Relaxed structures: P-3m1 SnSe2(0001) on Fd-3m Si(111)

7 cells of SnSe2(0001) on 7 of Si(111), with [4-510] along [2-31]; the film is strained by +0.1% and +0.1% in the plane and −0.2% along its normal. The learned potential PET-MAD placed the film on the substrate, for up to three pairs of terminations. DFT then relaxed up to 6 Å on each side of the interface, with the rest of the substrate held and the rest of the film rigid, and the same atoms of each slab alone.

The interface (7 H, 56 Se, 112 Si and 28 Sn atoms), relaxed in r2SCAN+rVV10:
203
Lattice="-1.9202 9.9774 0 -7.6806 -6.6516 0 0 0 61.44" pbc="T T F"
H -5.749 -3.32 6.636
H -7.669 0.006 6.636
H -3.829 0.006 6.636
H -9.589 3.332 6.636
H -5.749 3.332 6.636
H -1.909 3.332 6.636
H -3.829 6.657 6.636
Si -5.752 -3.322 8.129
Si -7.672 0.004 8.129
Si -3.832 0.004 8.129
Si -9.592 3.33 8.129
Si -5.752 3.33 8.129
Si -1.911 3.33 8.129
Si -3.832 6.655 8.129
Si -7.673 -2.215 8.886
Si -3.833 -2.215 8.886
Si -5.753 1.111 8.886
Si -1.913 1.111 8.886
Si -7.673 4.437 8.886
Si -3.833 4.437 8.886
Si -1.912 7.763 8.886
Si -7.671 -2.214 11.235
Si -3.831 -2.214 11.235
Si -5.751 1.112 11.235
Si -1.911 1.112 11.235
Si -7.671 4.438 11.235
Si -3.831 4.438 11.235
Si -1.911 7.764 11.235
Si -7.671 -4.431 12.014
Si -5.751 -1.106 12.014
Si -1.911 -1.106 12.014
Si -7.671 2.22 12.014
Si -3.831 2.22 12.014
Si -5.751 5.546 12.014
Si -1.91 5.546 12.014
Si -7.681 -4.434 14.361
Si -5.76 -1.109 14.361
Si -1.92 -1.109 14.361
Si -7.681 2.217 14.361
Si -3.84 2.217 14.361
Si -5.76 5.543 14.361
Si -1.92 5.543 14.361
Si -5.76 -3.326 15.145
Si -7.681 0 15.145
Si -3.84 0 15.145
Si 0 0 15.145
Si -5.76 3.326 15.145
Si -1.92 3.326 15.145
Si -3.84 6.652 15.145
Si -5.76 -3.326 17.496
Si -7.681 0 17.496
Si -3.84 0 17.496
Si 0 0 17.496
Si -5.76 3.326 17.496
Si -1.92 3.326 17.496
Si -3.84 6.652 17.496
Si -7.681 -2.217 18.28
Si -3.84 -2.217 18.28
Si -5.76 1.109 18.28
Si -1.92 1.109 18.28
Si -7.681 4.434 18.28
Si -3.84 4.434 18.28
Si -1.92 7.76 18.28
Si -7.681 -2.217 20.632
Si -3.84 -2.217 20.632
Si -5.76 1.109 20.632
Si -1.92 1.109 20.632
Si -7.681 4.434 20.632
Si -3.84 4.434 20.632
Si -1.92 7.76 20.632
Si -7.681 -4.434 21.416
Si -5.76 -1.109 21.416
Si -1.92 -1.109 21.416
Si -7.681 2.217 21.416
Si -3.84 2.217 21.416
Si -5.76 5.543 21.416
Si -1.92 5.543 21.416
Si -7.681 -4.434 23.768
Si -5.76 -1.109 23.768
Si -1.92 -1.109 23.768
Si -7.681 2.217 23.768
Si -3.84 2.217 23.768
Si -5.76 5.543 23.768
Si -1.92 5.543 23.768
Si -5.76 -3.326 24.551
Si -7.681 0 24.551
Si -3.84 0 24.551
Si 0 0 24.551
Si -5.76 3.326 24.551
Si -1.92 3.326 24.551
Si -3.84 6.652 24.551
Si -5.779 -3.32 26.899
Si -7.678 0.023 26.903
Si -3.848 0 26.933
Si -5.755 3.333 26.898
Si -1.91 3.307 26.903
Si -3.872 6.648 26.904
Si -1.925 9.964 26.897
Si -7.69 -2.191 27.668
Si -3.876 -2.229 27.725
Si -5.763 1.139 27.727
Si -1.902 1.089 27.721
Si -7.686 4.432 27.655
Si -3.82 4.424 27.666
Si -1.947 7.743 27.668
Si -7.687 -2.195 30.018
Si -7.689 4.433 30
Si -3.832 4.422 30.015
Si -1.949 7.753 30.018
Si -3.885 -2.24 30.107
Si -5.773 1.147 30.111
Si -1.891 1.093 30.102
Si -7.628 -4.385 30.821
Si -7.765 2.244 30.827
Si -5.754 5.464 30.818
Si -1.93 5.543 30.782
Si -1.949 -1.155 30.857
Si -5.804 -1.069 30.869
Si -3.797 2.227 30.86
Se -6.709 -3.599 32.864
Se -8.908 2.659 32.874
Se -5.545 4.285 32.871
Se -2.743 -1.806 32.967
Se -5.988 -0.05 32.977
Se -2.832 1.869 32.972
Se -1.916 5.543 33.115
Sn -4.429 -3.749 34.795
Sn -7.347 -1.514 34.822
Sn -0.293 1.393 34.789
Sn -6.822 2.394 34.796
Sn -3.407 3.811 34.779
Sn -2.698 7.69 34.77
Sn -3.852 0.009 35.086
Se -8.226 0.573 36.278
Se -1.187 3.495 36.28
Se -7.693 4.45 36.311
Se -4.068 5.921 36.272
Se -1.616 -0.401 36.504
Se -4.607 2.137 36.522
Se -5.289 -1.709 36.553
Se -6.605 -3.461 39.421
Se -3.039 -2.036 39.421
Se -6.056 0.34 39.421
Se -2.49 1.765 39.421
Se -9.073 2.715 39.421
Se -5.507 4.141 39.421
Se -1.941 5.566 39.421
Sn -4.41 -3.778 40.993
Sn -7.428 -1.403 40.993
Sn -3.862 0.023 40.993
Sn -0.296 1.448 40.993
Sn -6.879 2.398 40.993
Sn -3.313 3.824 40.993
Sn -2.764 7.625 40.993
Se -5.233 -1.719 42.566
Se -1.667 -0.294 42.566
Se -8.251 0.656 42.566
Se -4.684 2.082 42.566
Se -1.118 3.507 42.566
Se -7.702 4.457 42.566
Se -4.136 5.883 42.566
Se -6.605 -3.461 45.63
Se -3.039 -2.036 45.63
Se -6.056 0.34 45.63
Se -2.49 1.765 45.63
Se -9.073 2.715 45.63
Se -5.507 4.141 45.63
Se -1.941 5.566 45.63
Sn -4.41 -3.778 47.203
Sn -7.428 -1.403 47.203
Sn -3.862 0.023 47.203
Sn -0.296 1.448 47.203
Sn -6.879 2.398 47.203
Sn -3.313 3.824 47.203
Sn -2.764 7.625 47.203
Se -5.233 -1.719 48.776
Se -1.667 -0.294 48.776
Se -8.251 0.656 48.776
Se -4.684 2.082 48.776
Se -1.118 3.507 48.776
Se -7.702 4.457 48.776
Se -4.136 5.883 48.776
Se -6.608 -3.451 51.805
Se -3.042 -2.026 51.805
Se -6.059 0.35 51.805
Se -2.493 1.775 51.805
Se -9.077 2.725 51.805
Se -5.511 4.151 51.805
Se -1.945 5.576 51.805
Sn -4.416 -3.765 53.377
Sn -7.433 -1.389 53.377
Sn -3.867 0.036 53.377
Sn -0.301 1.462 53.377
Sn -6.885 2.412 53.377
Sn -3.319 3.837 53.377
Sn -2.77 7.638 53.377
Se -5.242 -1.708 54.943
Se -1.675 -0.282 54.943
Se -8.259 0.668 54.943
Se -4.693 2.093 54.943
Se -1.127 3.519 54.943
Se -7.71 4.469 54.943
Se -4.144 5.894 54.943

The strained slab of P-3m1 SnSe2(0001) alone (56 Se and 28 Sn atoms), relaxed in r2SCAN+rVV10:
84
Lattice="-1.9202 9.9774 0 -7.6806 -6.6516 0 0 0 35.84" pbc="T T F"
Se -6.606 -3.457 7.08
Se -3.042 -2.036 7.077
Se -6.06 0.343 7.078
Se -2.492 1.768 7.076
Se -9.075 2.718 7.078
Se -5.511 4.145 7.08
Se -1.943 5.568 7.078
Sn -4.409 -3.776 8.645
Sn -7.426 -1.4 8.646
Sn -3.861 0.023 8.643
Sn -0.295 1.45 8.644
Sn -6.88 2.4 8.644
Sn -3.313 3.825 8.645
Sn -2.764 7.626 8.644
Se -5.231 -1.721 10.216
Se -1.668 -0.296 10.213
Se -8.252 0.658 10.216
Se -4.687 2.078 10.216
Se -1.12 3.504 10.216
Se -7.703 4.456 10.214
Se -4.137 5.882 10.216
Se -6.613 -3.472 13.241
Se -3.047 -2.046 13.241
Se -6.064 0.329 13.241
Se -2.498 1.755 13.241
Se -9.082 2.705 13.241
Se -5.516 4.13 13.241
Se -1.95 5.556 13.241
Sn -4.419 -3.788 14.814
Sn -7.436 -1.413 14.814
Sn -3.87 0.013 14.814
Sn -0.304 1.438 14.814
Sn -6.887 2.388 14.814
Sn -3.321 3.813 14.814
Sn -2.773 7.614 14.814
Se -5.242 -1.73 16.387
Se -1.675 -0.304 16.387
Se -8.259 0.646 16.387
Se -4.693 2.071 16.387
Se -1.127 3.497 16.387
Se -7.71 4.447 16.387
Se -4.144 5.872 16.387
Se -6.613 -3.472 19.451
Se -3.047 -2.046 19.451
Se -6.064 0.329 19.451
Se -2.498 1.755 19.451
Se -9.082 2.705 19.451
Se -5.516 4.13 19.451
Se -1.95 5.556 19.451
Sn -4.419 -3.788 21.024
Sn -7.436 -1.413 21.024
Sn -3.87 0.013 21.024
Sn -0.304 1.438 21.024
Sn -6.887 2.388 21.024
Sn -3.321 3.813 21.024
Sn -2.773 7.614 21.024
Se -5.242 -1.73 22.596
Se -1.675 -0.304 22.596
Se -8.259 0.646 22.596
Se -4.693 2.071 22.596
Se -1.127 3.497 22.596
Se -7.71 4.447 22.596
Se -4.144 5.872 22.596
Se -6.617 -3.461 25.626
Se -3.051 -2.036 25.626
Se -6.068 0.339 25.626
Se -2.502 1.765 25.626
Se -9.085 2.715 25.626
Se -5.519 4.14 25.626
Se -1.953 5.566 25.626
Sn -4.424 -3.775 27.197
Sn -7.442 -1.399 27.197
Sn -3.876 0.026 27.197
Sn -0.31 1.451 27.197
Sn -6.893 2.401 27.197
Sn -3.327 3.827 27.197
Sn -2.778 7.628 27.197
Se -5.25 -1.718 28.764
Se -1.684 -0.292 28.764
Se -8.267 0.658 28.764
Se -4.701 2.083 28.764
Se -1.135 3.508 28.764
Se -7.719 4.459 28.764
Se -4.153 5.884 28.764
